Relaxed structures from a DFT study of an O vacancy near the interface of amorphous SiO2 on amorphous InGaZnO4

They can include metastable forms and reference structures, such as a clean host or a free molecule. Learned potentials proposed many of the starting structures, and made any amorphous part.

A periodic cell (Ga20In20O149Si35Zn20), relaxed in r2SCAN:
244
Lattice="11 0 0 0 11 0 0 0 26.3236" pbc="T T T"
O 6.869 4.55 0.003
Si 9.31 10.094 0.102
O 4.735 10.307 0.107
O 7.615 9.983 0.185
O 9.753 0.568 0.43
O 6.711 1.9 0.419
O 1.564 7.489 0.544
Zn 8.837 2.164 0.629
O 4.632 3.767 0.58
Zn 0.467 5.798 0.567
O 2.162 2.512 0.749
Ga 6.274 0.167 0.762
In 5.41 5.811 0.944
O 2.085 10.425 0.859
O 9.568 6.054 0.99
O 6.658 7.476 1.155
O 10.007 9.062 1.172
In 8.648 7.582 1.919
Ga 0.939 8.756 1.918
Zn 3.029 3.889 2.002
In 1.936 1.025 2.233
O 9.072 3.301 2.161
O 1.106 4.77 2.177
O 6.067 10.8 2.529
O 4.331 5.431 2.703
Zn 4.64 9.398 2.747
Ga 10.722 3.66 2.844
O 2.727 8.479 2.874
O 10.959 7.529 3.101
O 5.994 2.868 3.164
O 0.733 10.241 3.222
O 0.456 2.044 3.301
O 3.533 10.948 3.381
O 3.15 2.533 3.462
Zn 7.875 2.603 3.473
O 8.157 8.567 3.67
Ga 5.613 4.549 3.798
Zn 3.699 7.012 3.784
O 7.055 5.701 3.904
Zn 0.859 5.975 3.861
Zn 7.473 10.336 3.862
In 5.078 1.226 4.07
O 8.555 0.921 4.177
Ga 2.278 9.857 4.205
O 5.152 8.255 4.311
O 10.404 4.633 4.449
In 10.634 0.65 4.632
In 9.965 8.274 4.795
Zn 6.862 7.457 4.907
O 2.43 6.178 4.96
Ga 2.549 2.177 5.187
O 6.272 10.908 5.337
O 4.819 4.604 5.448
In 8.459 5.016 5.376
O 1.697 0.535 5.455
O 7.38 3.243 5.498
O 2.699 9.053 5.777
O 10.02 10.032 5.807
O 8.632 7.016 5.891
O 4.191 1.741 5.952
Zn 5.08 9.354 6.017
O 10.154 1.981 6.214
O 1.877 3.575 6.205
Zn 10.929 3.777 6.235
O 0.202 7.22 6.151
In 7.983 1.307 6.305
Ga 3.18 4.984 6.28
Ga 1.929 7.574 6.593
Ga 5.719 3.651 6.797
O 6.263 8.01 6.994
O 9.545 4.835 7.275
In 2.178 10.554 7.342
O 6.256 2 7.524
O 2.948 6.355 7.487
Ga 9.977 6.743 7.505
Ga 4.701 1.034 7.734
O 6.736 4.976 7.678
O 4.345 10.208 7.651
O 4.04 3.96 7.789
Zn 10.013 10 7.752
O 7.99 10.798 7.906
Ga 7.474 8.968 7.969
Zn 10.601 1.819 8.178
O 9.189 8.286 8.299
O 1.692 8.671 8.261
O 0.431 0.105 8.386
O 8.723 2.259 8.399
O 2.923 1.333 8.451
Ga 2.558 3.164 8.506
Zn 5.773 6.572 8.472
Ga 8.07 4.021 8.594
O 0.727 3.357 8.78
O 0.281 6.307 8.816
Ga 7.344 1.19 9.32
In 2.293 6.902 9.488
O 4.363 7.581 9.511
O 5.419 0.759 9.637
Ga 10.807 4.75 9.654
O 6.833 9.036 9.704
In 4.802 9.627 9.827
O 6.953 3.105 9.925
O 8.965 4.975 9.919
Zn 0.975 9.576 9.934
Zn 5.153 2.88 10.36
O 3.261 3.164 10.35
O 6.282 6.133 10.455
O 10.305 10.213 10.63
O 2.902 10.144 10.688
In 2.789 1.169 10.836
In 8.48 9.311 10.921
O 8.084 0.662 11.023
Ga 7.913 5.845 11.22
O 1.384 8.071 11.175
Zn 2.667 4.836 11.282
O 0.632 5.045 11.267
Ga 4.715 6.7 11.272
O 9.909 2.676 11.367
Ga 10.279 0.853 11.54
O 8.98 7.276 11.682
In 7.911 2.795 11.834
O 1.061 1.366 11.893
O 4.733 8.492 12.027
O 5.742 2.466 12.206
In 0.171 6.869 12.375
Zn 0.096 3.745 12.634
O 7.531 4.711 12.623
In 2.688 8.941 12.726
O 7.529 9.362 12.791
O 3.535 1.139 12.874
O 4.521 5.741 13.051
O 2.341 4.314 13.204
O 9.866 10.991 13.222
Zn 7.834 0.227 13.314
Si 5.042 1.517 13.382
O 5.859 0.109 13.491
O 2.155 6.966 13.491
Ga 5.726 9.165 13.512
O 10.291 5.418 13.606
Zn 8.49 7.859 13.62
O 10.399 8.378 13.664
O 1.316 10.221 13.818
In 1.698 1.419 13.947
O 8.215 2.058 13.897
In 5.891 4.25 13.892
Si 3.031 5.637 13.857
Si 10.736 9.896 14.072
O 10.888 2.566 14.158
O 6.582 7.773 14.489
O 4.026 9.248 14.486
O 5.095 2.507 14.631
Si 9.441 2.493 14.897
Si 9.75 5.388 15.121
O 8.627 6.59 15.319
O 9.05 3.974 15.438
O 3.378 5.554 15.438
O 6.312 5.276 15.555
Si 6.981 6.696 15.646
O 10.246 10.048 15.616
O 2.207 1.855 15.83
O 10.978 5.624 16.129
Si 4.034 9.653 16.075
O 9.601 1.527 16.179
O 5.316 10.619 16.238
O 7.823 10.694 16.547
O 2.703 10.4 16.592
Si 9.411 10.989 16.628
O 4.355 3.685 17.025
Si 3.557 5.068 16.977
O 4.288 8.39 17.03
Si 2.461 0.942 17.109
O 6.705 7.303 17.118
Si 6.438 0.163 17.251
O 6.272 1.767 17.396
O 2.06 4.91 17.606
Si 0.537 5.452 17.621
Si 4.918 2.498 17.936
O 4.426 6.059 17.934
Si 5.272 7.431 17.877
O 3.75 1.379 18.007
O 1.211 1 18.131
O 9.928 10.728 18.129
O 0.504 6.939 18.274
O 10.572 4.476 18.488
O 6.33 10.515 18.733
Si 10.905 0.688 18.998
O 10.032 2.017 19.306
O 5.678 8.036 19.335
O 5.295 3.076 19.409
O 2.532 8.035 19.608
Si 1.073 7.333 19.719
Si 10.319 3.526 19.772
Si 5.776 9.569 19.907
O 4.247 9.908 20.337
O 3.091 4.037 20.447
O 0.326 10.988 20.382
O 0.084 8.366 20.476
O 1.234 5.99 20.595
O 0.636 3.461 20.701
Si 4.67 3.838 20.669
O 9.094 4.08 20.703
O 5.269 5.335 20.873
Si 3.259 8.754 20.873
Si 1.728 4.553 21.114
Si 0.554 9.691 21.299
O 6.636 9.753 21.259
O 2.105 9.487 21.734
O 4.003 7.603 21.751
O 4.925 2.993 22.024
Si 4.996 6.373 22.083
Si 8.795 3.941 22.288
O 6.449 6.951 22.445
O 7.507 3.01 22.542
O 1.891 4.702 22.71
O 10.742 9.854 22.664
Si 6.676 10.345 22.786
O 6.01 0.818 22.883
O 8.869 8.028 22.852
Si 6.068 2.417 23.005
O 10.131 3.4 23.019
O 8.514 5.392 23.019
O 8.256 10.587 23.102
Si 7.831 6.863 23.233
O 4.357 5.527 23.339
Si 9.382 9.479 23.403
Si 2.902 5.043 23.91
O 6.016 9.352 23.855
O 5.748 2.882 24.529
Si 10.551 3.427 24.589
O 2.359 6.337 24.744
O 0.72 2.342 24.846
O 2.952 3.681 24.802
O 7.568 6.912 24.844
O 9.677 9.442 24.984
O 2.823 9.085 25.107
O 2.965 0.908 25.161
O 10.895 4.922 25.171
O 9.117 3.168 25.343
Si 2.229 2.361 25.456
In 8.7 5.264 25.658
Si 2.756 7.569 25.726
In 6.185 8.455 25.656
Si 3.138 10.468 25.937
Si 5.933 3.215 26.102
O 4.311 7.278 26.195

A periodic cell (Ga20In20O149Si35Zn20, charge +1, net moment 1 μB), relaxed in r2SCAN:
244
Lattice="11 0 0 0 11 0 0 0 26.3236" pbc="T T T"
Si 9.317 10.104 0.106
O 4.736 10.3 0.111
O 7.623 9.978 0.19
O 6.712 1.896 0.414
O 9.757 0.57 0.471
O 1.554 7.487 0.533
Zn 8.829 2.167 0.611
O 4.641 3.759 0.582
Zn 0.457 5.795 0.56
O 2.161 2.52 0.749
Ga 6.278 0.162 0.76
In 5.401 5.805 0.921
O 2.084 10.429 0.855
O 9.555 6.041 0.986
O 6.628 7.485 1.159
O 10.009 9.055 1.169
In 8.627 7.586 1.876
Ga 0.923 8.756 1.891
Zn 3.015 3.886 1.991
In 1.924 1.03 2.226
O 9.048 3.269 2.176
O 1.08 4.759 2.183
O 6.065 10.782 2.529
O 4.318 5.414 2.691
Zn 4.641 9.382 2.724
Ga 10.697 3.643 2.843
O 2.744 8.469 2.842
O 10.975 7.532 3.104
O 5.989 2.822 3.178
O 0.737 10.247 3.202
O 0.455 2.043 3.319
O 3.53 10.947 3.377
O 3.145 2.547 3.482
Zn 7.863 2.536 3.471
O 8.138 8.526 3.659
Ga 5.576 4.503 3.781
Zn 0.83 5.954 3.848
Zn 3.685 6.994 3.751
O 7.031 5.628 3.92
Zn 7.452 10.295 3.86
In 5.072 1.192 4.089
O 8.546 0.868 4.206
Ga 2.278 9.831 4.159
O 5.138 8.228 4.318
O 10.372 4.602 4.462
In 10.637 0.623 4.627
In 9.932 8.227 4.786
Zn 6.837 7.398 4.865
O 2.418 6.159 4.952
Ga 2.563 2.187 5.199
O 6.246 10.86 5.345
O 4.802 4.554 5.446
In 8.401 4.946 5.41
O 1.708 0.558 5.464
O 7.328 3.148 5.557
O 2.634 9.036 5.738
O 10.078 9.98 5.801
O 8.583 6.966 5.886
O 4.216 1.787 5.995
Zn 5.07 9.298 6.033
O 0.169 7.131 6.12
O 10.16 1.939 6.225
Zn 10.917 3.729 6.199
In 7.966 1.214 6.331
O 1.898 3.559 6.302
Ga 3.203 4.998 6.278
Ga 1.895 7.538 6.503
Ga 5.685 3.53 6.778
O 6.174 7.916 7.068
O 9.549 4.789 7.291
In 2.098 10.532 7.308
O 2.956 6.386 7.465
Ga 9.95 6.697 7.48
O 6.206 1.867 7.599
O 4.242 10.137 7.629
O 6.712 4.886 7.65
Zn 9.952 9.949 7.74
Ga 4.625 0.946 7.78
O 4.06 4.005 7.844
O 7.924 10.674 7.906
Ga 7.438 8.84 8.015
Zn 10.548 1.775 8.199
O 1.598 8.665 8.204
O 9.18 8.214 8.286
O 0.37 0.057 8.404
O 8.661 2.186 8.364
Ga 2.526 3.168 8.404
O 2.877 1.354 8.48
Zn 5.651 6.448 8.457
Ga 8.047 3.95 8.581
O 0.719 3.295 8.826
O 0.291 6.262 8.805
Ga 7.138 1.19 9.281
In 2.219 7.004 9.395
Ga 10.784 4.704 9.581
O 4.277 7.415 9.641
O 5.218 0.603 9.686
O 6.796 8.832 9.763
O 6.899 3.06 9.896
O 8.972 4.907 9.905
In 4.758 9.499 9.857
Zn 0.956 9.645 9.935
O 3.329 3.325 10.391
O 6.182 5.724 10.437
Zn 5.274 3.837 10.478
O 2.83 10.129 10.685
O 10.303 10.22 10.738
In 3.128 1.178 10.779
O 7.863 0.588 10.903
In 8.376 9.469 10.969
O 1.378 8.019 11.117
Ga 7.905 5.76 11.196
O 0.589 4.957 11.27
O 9.834 2.556 11.36
Ga 2.427 4.577 11.431
Zn 4.952 6.835 11.47
Ga 10.503 0.849 11.598
O 8.882 7.259 11.677
O 1.246 1.481 11.791
In 7.815 2.585 11.803
O 4.798 8.711 12.036
O 5.68 2.58 12.192
In 0.143 6.925 12.355
Zn 10.717 3.775 12.612
O 7.632 4.589 12.592
In 2.731 8.997 12.691
O 3.597 1.117 12.879
O 7.608 9.46 12.926
O 4.546 5.675 13.033
O 9.941 0.077 13.27
O 2.377 4.317 13.255
Si 5.072 1.588 13.392
O 2.217 6.97 13.401
O 5.936 0.216 13.551
O 10.294 5.479 13.605
Zn 8.487 7.852 13.592
O 10.413 8.423 13.637
Ga 5.753 9.285 13.558
Zn 7.921 0.221 13.672
O 1.352 10.256 13.774
In 1.744 1.499 13.887
In 5.998 4.251 13.912
Si 3.102 5.68 13.868
O 8.226 2.097 13.97
O 10.895 2.618 14.129
Si 10.783 9.927 14.08
O 6.542 7.755 14.422
O 4.043 9.284 14.498
O 5.088 2.567 14.647
Si 9.479 2.539 14.935
Si 9.766 5.455 15.14
O 8.629 6.646 15.304
O 3.389 5.615 15.447
O 9.095 4.028 15.458
O 6.348 5.301 15.568
Si 6.971 6.745 15.625
O 10.282 10.066 15.622
O 2.187 1.895 15.795
O -0.001 5.71 16.128
Si 4.035 9.686 16.087
O 9.684 1.562 16.197
O 5.347 10.617 16.247
O 7.855 10.774 16.475
Si 9.456 0.023 16.635
O 2.705 10.452 16.566
O 4.365 3.725 17.014
Si 3.571 5.108 16.988
Si 2.452 0.99 17.082
O 6.688 7.387 17.074
O 4.255 8.427 17.053
Si 6.467 0.195 17.242
O 6.276 1.795 17.381
O 2.069 4.951 17.598
Si 0.551 5.509 17.628
Si 4.923 2.533 17.925
O 4.451 6.094 17.934
Si 5.271 7.48 17.876
O 3.747 1.423 17.974
O 1.204 1.036 18.107
O 9.927 10.758 18.143
O 0.534 6.99 18.283
O 10.574 4.527 18.473
O 6.402 10.534 18.718
Si 10.912 0.731 19.002
O 10.036 2.063 19.288
O 5.711 8.07 19.326
O 5.306 3.105 19.396
O 2.568 8.076 19.612
Si 1.109 7.377 19.73
Si 10.322 3.572 19.76
Si 5.822 9.601 19.9
O 4.292 9.95 20.319
O 0.34 0.038 20.386
O 3.101 4.055 20.427
O 0.122 8.412 20.483
O 1.268 6.027 20.594
O 0.643 3.501 20.678
Si 4.68 3.867 20.661
O 9.104 4.124 20.7
O 5.267 5.368 20.865
Si 3.296 8.807 20.872
Si 1.744 4.578 21.102
Si 0.586 9.741 21.303
O 6.678 9.774 21.253
O 2.143 9.554 21.723
O 4.036 7.654 21.755
O 4.937 3.02 22.014
Si 5.008 6.404 22.081
Si 8.809 3.969 22.285
O 6.469 6.964 22.445
O 7.516 3.044 22.536
O 1.906 4.704 22.699
O 10.769 9.886 22.668
Si 6.702 10.369 22.781
O 6.03 0.84 22.858
O 8.89 8.054 22.861
Si 6.08 2.438 22.991
O 10.143 3.413 23.01
O 8.535 5.414 23.04
O 8.279 10.613 23.108
Si 7.849 6.89 23.238
O 4.362 5.557 23.334
Si 9.407 9.506 23.403
O 6.033 9.379 23.849
Si 2.91 5.055 23.901
O 5.754 2.885 24.52
Si 10.56 3.429 24.58
O 2.35 6.345 24.731
O 0.731 2.345 24.84
O 2.96 3.697 24.803
O 7.576 6.936 24.85
O 9.703 9.473 24.986
O 2.821 9.092 25.104
O 2.979 0.919 25.167
O 10.899 4.923 25.169
O 9.125 3.165 25.332
Si 2.239 2.372 25.451
In 8.701 5.264 25.631
In 6.173 8.463 25.642
Si 2.748 7.572 25.714
Si 3.14 10.472 25.934
Si 5.938 3.212 26.093
O 4.303 7.278 26.185
O 6.873 4.55 26.315

A periodic cell (Ga20In20O149Si35Zn20, charge +2), relaxed in r2SCAN:
244
Lattice="11 0 0 0 11 0 0 0 26.3236" pbc="T T T"
Si 9.329 10.112 0.102
O 4.751 10.287 0.102
O 7.638 9.973 0.212
O 6.728 1.889 0.434
O 9.781 0.573 0.473
Zn 0.47 5.797 0.532
O 1.568 7.486 0.527
Zn 8.842 2.164 0.585
O 4.66 3.749 0.587
O 2.169 2.519 0.744
Ga 6.284 0.154 0.763
In 5.413 5.796 0.906
O 2.094 10.419 0.852
O 9.566 6.043 0.96
O 6.622 7.488 1.153
O 10.035 9.061 1.157
In 8.631 7.6 1.814
Ga 0.929 8.769 1.863
Zn 3.022 3.883 1.975
In 1.912 1.033 2.213
O 9.054 3.272 2.152
O 1.081 4.76 2.171
O 6.05 10.776 2.534
O 4.317 5.414 2.685
Zn 4.63 9.383 2.715
Ga 10.693 3.651 2.828
O 2.762 8.471 2.837
O -0.001 7.553 3.105
O 5.979 2.811 3.196
O 0.737 10.262 3.187
O 0.46 2.061 3.329
Zn 7.854 2.541 3.421
O 3.516 10.956 3.375
O 3.145 2.564 3.486
O 8.145 8.541 3.604
Zn 3.685 6.986 3.736
Ga 5.551 4.49 3.786
Zn 0.83 5.955 3.806
O 7.029 5.59 3.888
Zn 7.449 10.304 3.852
In 5.058 1.183 4.091
Ga 2.27 9.829 4.14
O 8.53 0.889 4.193
O 5.139 8.22 4.34
O 10.358 4.616 4.45
In 10.623 0.635 4.614
Zn 6.851 7.387 4.722
In 9.912 8.226 4.764
O 2.403 6.169 4.954
Ga 2.539 2.204 5.188
In 8.387 4.953 5.412
O 6.245 10.856 5.356
O 1.681 0.582 5.467
O 4.785 4.563 5.46
O 7.3 3.168 5.593
O 2.599 9.052 5.73
O 10.043 9.989 5.776
O 8.524 6.989 5.86
O 4.191 1.786 5.992
O 0.132 7.141 6.125
Zn 5.106 9.264 6.063
O 10.132 1.951 6.225
Zn 10.896 3.741 6.173
In 7.946 1.222 6.31
O 1.88 3.566 6.327
Ga 3.189 5.005 6.297
Ga 1.876 7.526 6.425
Ga 5.678 3.544 6.792
O 6.114 7.94 7.23
O 9.55 4.816 7.298
In 2.067 10.555 7.289
O 2.912 6.416 7.462
Ga 9.931 6.708 7.487
O 6.177 1.856 7.604
O 4.215 10.117 7.635
Ga 4.603 0.927 7.728
O 6.684 4.892 7.692
Zn 9.953 9.952 7.706
O 4.037 4.028 7.868
O 7.902 10.688 7.917
Ga 7.439 8.847 8.09
Zn 10.516 1.8 8.196
O 1.523 8.726 8.19
O 9.186 8.228 8.293
O 0.337 0.088 8.404
O 8.632 2.212 8.377
Ga 2.513 3.166 8.415
O 2.885 1.356 8.487
Zn 5.633 6.433 8.506
Ga 7.995 3.952 8.628
O 0.283 6.279 8.837
O 0.716 3.285 8.901
Ga 7.13 1.172 9.229
In 2.16 7.106 9.336
Ga 10.764 4.72 9.586
O 5.203 0.558 9.691
O 4.202 7.334 9.727
In 4.764 9.431 9.84
O 6.821 3.05 9.915
O 8.955 4.926 9.909
O 6.824 8.841 9.851
Zn 0.949 9.724 9.94
O 3.261 3.354 10.432
O 6.182 5.731 10.5
Zn 5.217 3.894 10.561
In 3.353 1.152 10.739
O 2.832 10.155 10.706
O 10.361 10.32 10.839
O 7.814 0.554 10.854
O 1.399 8.042 11.114
In 8.411 9.513 11.062
Ga 7.908 5.774 11.219
O 0.559 4.895 11.305
O 9.754 2.568 11.35
Ga 1.863 3.621 11.643
Zn 4.943 6.809 11.562
Ga 10.533 0.95 11.69
O 8.888 7.273 11.7
O 1.309 1.794 11.775
In 7.719 2.453 11.787
O 4.803 8.7 12.034
O 5.628 2.561 12.218
In 0.25 6.901 12.386
Zn 10.163 3.952 12.629
O 7.76 4.504 12.582
In 2.741 9.012 12.691
O 3.552 1.131 12.91
O 4.541 5.458 12.949
O 7.673 9.502 13.051
O 9.946 0.162 13.325
O 2.272 6.808 13.297
Si 5.04 1.562 13.429
O 2.352 4.068 13.353
O 5.917 0.2 13.531
Ga 5.773 9.261 13.548
Zn 8.566 7.858 13.612
O 10.5 8.477 13.598
O 10.25 5.585 13.655
O 1.377 10.377 13.701
Si 3.107 5.485 13.788
In 6.07 4.183 13.936
Zn 7.885 0.211 13.966
In 1.766 1.673 14.001
O 8.178 2.119 14.031
O 10.825 2.705 14.043
Si 10.828 9.989 14.061
O 6.5 7.648 14.289
O 4.044 9.258 14.485
O 5.091 2.531 14.686
Si 9.472 2.577 14.948
Si 9.748 5.514 15.204
O 8.612 6.708 15.342
O 3.413 5.509 15.372
O 9.09 4.069 15.477
O 6.391 5.27 15.566
Si 6.934 6.748 15.575
O 10.349 10.09 15.619
O 2.093 2.018 15.928
Si 4.028 9.711 16.065
O 9.75 1.593 16.189
O 10.997 5.76 16.155
O 5.388 10.584 16.206
O 7.89 10.831 16.351
O 2.717 10.549 16.461
Si 9.504 0.05 16.614
Si 3.577 5.074 16.939
O 4.396 3.708 17.029
O 6.598 7.473 16.966
Si 2.444 1.022 17.133
O 4.169 8.489 17.088
Si 6.5 0.181 17.202
O 6.29 1.771 17.373
O 2.079 4.93 17.555
Si 0.577 5.519 17.644
Si 5.218 7.512 17.837
Si 4.95 2.52 17.944
O 4.435 6.109 17.85
O 3.765 1.414 17.996
O 9.892 10.775 18.137
O 1.223 0.949 18.181
O 0.59 6.996 18.299
O 10.588 4.54 18.476
O 6.489 10.481 18.656
Si 10.886 0.716 19.035
O 10.039 2.074 19.272
O 5.718 8.055 19.285
O 5.353 3.093 19.406
O 2.621 8.086 19.614
Si 1.174 7.368 19.746
Si 10.328 3.58 19.76
Si 5.873 9.584 19.861
O 4.35 9.97 20.273
O 0.247 0.017 20.428
O 3.112 3.968 20.414
O 0.184 8.385 20.516
O 1.354 6.003 20.577
O 0.648 3.494 20.674
Si 4.696 3.853 20.663
O 9.113 4.133 20.7
O 5.219 5.381 20.843
Si 3.346 8.846 20.858
Si 1.777 4.542 21.094
O 6.725 9.756 21.214
Si 0.614 9.731 21.325
O 2.193 9.623 21.682
O 4.077 7.702 21.761
O 4.971 3.03 22.025
Si 5.013 6.418 22.069
Si 8.831 3.968 22.288
O 6.495 6.936 22.413
O 7.545 3.038 22.544
O 1.937 4.675 22.691
O 10.838 9.828 22.717
Si 6.754 10.361 22.743
O 6.071 0.828 22.821
O 8.908 8.04 22.858
Si 6.112 2.423 22.989
O 10.172 3.411 22.996
O 8.556 5.406 23.06
O 8.334 10.609 23.053
Si 7.859 6.885 23.233
O 4.373 5.576 23.33
Si 9.437 9.489 23.398
O 6.097 9.373 23.822
Si 2.928 5.052 23.895
O 5.776 2.846 24.526
Si 10.584 3.421 24.567
O 2.353 6.339 24.721
O 0.754 2.339 24.829
O 2.985 3.699 24.808
O 7.573 6.933 24.843
O 9.688 9.468 24.987
O 2.833 9.088 25.094
O 2.999 0.916 25.172
O 10.917 4.914 25.159
O 9.143 3.157 25.311
Si 2.259 2.371 25.444
In 8.714 5.254 25.603
In 6.177 8.464 25.624
Si 2.758 7.567 25.701
Si 3.152 10.466 25.927
Si 5.955 3.199 26.092
O 4.313 7.269 26.17
O 6.888 4.54 26.304

A periodic cell (Ga20In20O149Si35Zn20, charge +2), relaxed in HSE06:
244
Lattice="11 0 0 0 11 0 0 0 26.3236" pbc="T T T"
Si 9.316 10.087 0.079
O 4.739 10.301 0.065
O 7.627 9.97 0.21
O 9.786 0.547 0.405
O 6.721 1.889 0.429
Zn 8.854 2.136 0.495
Zn 0.458 5.807 0.535
O 1.57 7.489 0.536
O 4.664 3.752 0.573
Ga 6.26 0.15 0.737
O 2.155 2.509 0.73
O 2.106 10.43 0.849
In 5.402 5.79 0.904
O 9.556 6.044 0.974
O 6.658 7.444 1.101
O 10.021 9.056 1.148
In 8.635 7.607 1.815
Ga 0.912 8.76 1.882
Zn 3.005 3.867 1.966
O 9.065 3.233 2.078
In 1.881 1.026 2.197
O 1.054 4.753 2.181
O 6.004 10.8 2.508
O 4.294 5.42 2.674
Zn 4.57 9.417 2.72
Ga 10.669 3.639 2.814
O 2.693 8.485 2.86
O 10.951 7.55 3.11
O 5.952 2.826 3.23
O 0.696 10.273 3.17
O 0.435 2.05 3.326
Zn 7.813 2.501 3.273
O 3.469 10.956 3.394
O 3.124 2.528 3.451
O 8.12 8.561 3.585
Zn 3.642 6.996 3.725
Ga 5.504 4.501 3.806
Zn 0.775 5.942 3.816
Zn 7.402 10.328 3.826
O 6.973 5.602 3.883
In 4.991 1.21 4.085
O 8.479 0.924 4.177
Ga 2.207 9.857 4.159
O 5.096 8.242 4.302
O 10.27 4.606 4.415
In 10.565 0.649 4.608
Zn 6.817 7.413 4.68
In 9.88 8.225 4.761
O 2.349 6.219 4.968
Ga 2.457 2.2 5.149
O 6.191 10.9 5.317
In 8.337 4.959 5.363
O 1.611 0.572 5.463
O 4.705 4.583 5.458
O 7.209 3.224 5.671
O 2.561 9.089 5.748
O 9.998 9.991 5.733
O 8.503 6.989 5.824
O 4.098 1.773 5.981
Zn 5.053 9.338 6.015
O 1.739 3.625 6.081
O 10.047 1.927 6.239
Zn 10.798 3.723 6.168
O 0.124 7.193 6.154
In 7.871 1.273 6.286
Ga 3.059 4.955 6.26
Ga 1.887 7.542 6.429
Ga 5.579 3.551 6.795
O 6.05 7.982 7.13
O 9.432 4.835 7.264
In 1.984 10.57 7.302
O 3.05 6.468 7.44
Ga 9.887 6.7 7.459
O 6.07 1.86 7.603
Ga 4.497 0.941 7.74
Zn 9.842 9.973 7.657
O 4.17 10.119 7.652
O 3.852 3.992 7.78
O 6.487 4.917 7.765
O 7.819 10.674 7.851
Zn 5.241 6.453 8.106
Ga 7.371 8.821 8.064
Zn 10.442 1.792 8.23
O 1.57 8.718 8.234
O 9.122 8.216 8.269
O 0.245 0.046 8.41
O 8.534 2.238 8.363
O 2.795 1.305 8.515
Ga 7.88 3.989 8.609
Ga 2.529 3.124 8.66
O 0.289 6.216 8.755
O 0.686 3.296 8.867
Ga 7.03 1.166 9.177
In 2.121 7.059 9.331
Ga 10.739 4.714 9.613
O 5.132 0.569 9.71
O 4.207 7.243 9.765
O 6.764 8.844 9.823
In 4.724 9.466 9.799
O 6.751 3.061 9.925
O 8.912 4.88 9.893
Zn 0.939 9.657 9.976
O 3.346 3.258 10.444
O 7.769 0.505 10.75
O 2.877 10.084 10.784
In 3.288 1.108 10.862
Zn 5.239 3.857 10.878
O 6.236 5.691 10.857
O 10.376 10.246 10.92
In 8.404 9.5 11
O 1.426 7.948 11.112
O 0.438 4.955 11.322
Ga 8.012 5.687 11.333
O 9.847 2.417 11.391
Ga 4.939 6.796 11.478
In 7.824 2.404 11.613
Zn 1.878 3.704 11.643
O 8.943 7.22 11.725
Ga 10.678 0.847 11.814
O 1.381 1.67 11.874
O 4.827 8.556 12.049
O 5.852 2.579 12.39
In 0.206 6.88 12.404
Zn 10.201 3.905 12.636
O 8.055 4.326 12.626
O 4.241 5.592 12.66
In 2.716 8.906 12.773
O 3.659 1.245 12.988
O 7.689 9.462 12.967
O 9.987 0.114 13.432
O 5.988 0.14 13.494
Si 5.167 1.538 13.497
O 2.308 4.107 13.487
O 2.137 6.876 13.467
Ga 5.817 9.223 13.534
Zn 8.584 7.849 13.619
O 10.288 5.551 13.72
O 10.47 8.432 13.662
O 1.409 10.23 13.72
Si 3.046 5.542 13.794
Zn 7.965 0.145 13.931
In 1.924 1.997 14.026
O 10.875 2.706 14.098
Si 10.882 9.918 14.136
O 8.251 2.062 14.211
O 6.581 7.658 14.302
In 6.8 3.691 14.354
O 4.126 9.253 14.482
O 5.308 2.371 14.835
Si 9.601 2.523 15.055
Si 9.784 5.486 15.24
O 3.523 5.571 15.343
O 8.626 6.641 15.381
O 9.093 4.024 15.523
O 6.365 5.257 15.451
Si 6.961 6.708 15.561
O 10.409 10.03 15.697
O 2.106 2.01 15.989
Si 4.109 9.71 16.061
O 0.014 5.713 16.201
O 5.474 10.572 16.219
O 9.888 1.549 16.287
O 7.967 10.84 16.418
O 2.806 10.549 16.456
Si 9.582 0.002 16.684
Si 3.643 5.088 16.896
O 4.452 3.712 17.01
O 6.63 7.399 16.962
O 4.235 8.483 17.077
Si 6.56 0.186 17.233
Si 2.497 0.995 17.153
O 6.345 1.778 17.41
O 2.143 4.936 17.507
Si 0.641 5.496 17.665
Si 5.261 7.497 17.836
Si 4.986 2.527 17.945
O 4.474 6.102 17.853
O 3.817 1.415 18.004
O 1.303 0.862 18.223
O 9.959 10.718 18.206
O 0.63 6.972 18.315
O 10.677 4.498 18.496
O 6.52 10.492 18.685
Si 10.961 0.671 19.076
O 10.125 2.037 19.276
O 5.769 8.055 19.272
O 5.371 3.111 19.403
O 2.645 8.078 19.627
Si 10.385 3.542 19.769
Si 1.204 7.357 19.761
Si 5.903 9.575 19.869
O 4.379 9.945 20.283
O 3.135 3.963 20.446
O 0.304 0.007 20.488
O 0.219 8.375 20.533
O 1.381 5.99 20.585
O 0.681 3.479 20.712
Si 4.717 3.842 20.673
O 9.136 4.082 20.664
O 5.246 5.363 20.863
Si 3.374 8.827 20.869
Si 1.8 4.537 21.118
O 6.748 9.747 21.222
Si 0.656 9.706 21.361
O 2.233 9.595 21.712
O 4.096 7.678 21.764
O 5 3 22.018
Si 5.029 6.401 22.081
Si 8.845 3.953 22.252
O 6.499 6.937 22.423
O 7.568 3.02 22.526
O 1.946 4.692 22.71
Si 6.791 10.352 22.745
O 6.109 0.814 22.839
O 8.923 8.025 22.819
O 10.878 9.785 22.751
Si 6.142 2.409 22.985
O 10.188 3.421 22.972
O 8.567 5.399 22.979
O 8.375 10.594 23.033
Si 7.886 6.863 23.198
O 4.383 5.567 23.341
Si 9.454 9.457 23.386
O 6.145 9.368 23.831
Si 2.941 5.051 23.91
O 5.804 2.847 24.517
Si 10.581 3.453 24.541
O 2.374 6.33 24.749
O 0.74 2.368 24.823
O 2.987 3.69 24.807
O 7.614 6.904 24.808
O 9.655 9.406 24.98
O 2.968 0.913 25.148
O 2.82 9.085 25.097
O 10.896 4.937 25.151
O 9.134 3.188 25.267
Si 2.244 2.369 25.432
In 8.709 5.259 25.627
In 6.213 8.435 25.605
Si 2.763 7.572 25.716
Si 3.142 10.471 25.912
Si 5.959 3.202 26.083
O 4.318 7.283 26.187
O 6.882 4.542 26.306
